Relaxed structures from a DFT study of the aqueous cleavage of the Si-F bond of Si(SiH3)3-F (a cluster model of silicon after a halogen's etch) by OH⁻; 2 further explicit waters

They can include metastable forms and fragments. Learned potentials proposed many of the starting structures.

The reactants' complex (1 F, 14 H, 3 O and 4 Si atoms, charge -1, singlet), relaxed in B3LYP-D4 in a continuum of water:
22
pbc="F F F"
Si 0.404 -0.874 1.639
Si -0.599 -0.769 -0.485
Si -2.892 -1.28 -0.369
Si 0.524 -2.142 -2.029
F -0.48 0.793 -1.047
O 1.915 2.74 1.473
O 2.392 1.79 -0.888
O -0.62 3.014 1.011
H -0.243 0.071 2.583
H 0.208 -2.264 2.131
H 1.858 -0.587 1.564
H -3.583 -0.364 0.574
H -3.521 -1.166 -1.71
H -3.026 -2.678 0.118
H -0.097 -2.03 -3.374
H 0.417 -3.547 -1.556
H 1.957 -1.761 -2.119
H 2.063 2.064 2.149
H 1.514 1.55 -1.218
H 2.216 2.144 0.059
H -0.784 2.404 0.276
H 0.376 2.892 1.219

The products' complex (1 F, 14 H, 3 O and 4 Si atoms, charge -1, singlet), relaxed in B3LYP-D4 in a continuum of water:
22
pbc="F F F"
Si -1.754 -0.601 2.728
Si -0.679 0.114 0.765
Si -0.545 2.466 0.821
Si 1.521 -0.73 0.779
F -0.298 -0.621 -2.687
O -1.558 -0.432 -0.532
O 1.153 -2.787 -2.608
O 1.248 1.464 -2.944
H -1.781 -2.087 2.823
H -3.158 -0.11 2.781
H -1.029 -0.069 3.913
H 0.155 2.998 -0.383
H -1.895 3.09 0.871
H 0.216 2.904 2.024
H 1.524 -2.212 0.628
H 2.349 -0.153 -0.313
H 2.166 -0.392 2.077
H -1.071 -0.502 -1.422
H 1.142 -3.085 -1.687
H 0.596 -1.961 -2.616
H 0.651 0.675 -2.831
H 1.047 2.033 -2.187

An intermediate (1 F, 14 H, 3 O and 4 Si atoms, charge -1, singlet), relaxed in B3LYP-D4 in a continuum of water:
22
pbc="F F F"
Si -2.775 0.252 0.726
Si -0.472 0.34 0.316
Si 0.233 1.306 -1.692
Si 0.79 -1.466 1.115
F -1.063 -1.148 -1.043
O 0.049 1.651 1.386
O 2.74 2.102 1.239
O 0.288 -2.664 -2.688
H -3.556 0.613 -0.492
H -3.223 1.182 1.807
H -3.209 -1.114 1.134
H 1.281 0.473 -2.346
H -0.896 1.422 -2.656
H 0.807 2.675 -1.535
H 1.584 -1.138 2.338
H 1.765 -1.938 0.091
H -0.069 -2.633 1.464
H -0.184 1.542 2.321
H 3.146 1.312 1.624
H 1.766 1.946 1.324
H 1.205 -2.637 -2.378
H -0.205 -2.078 -2.055
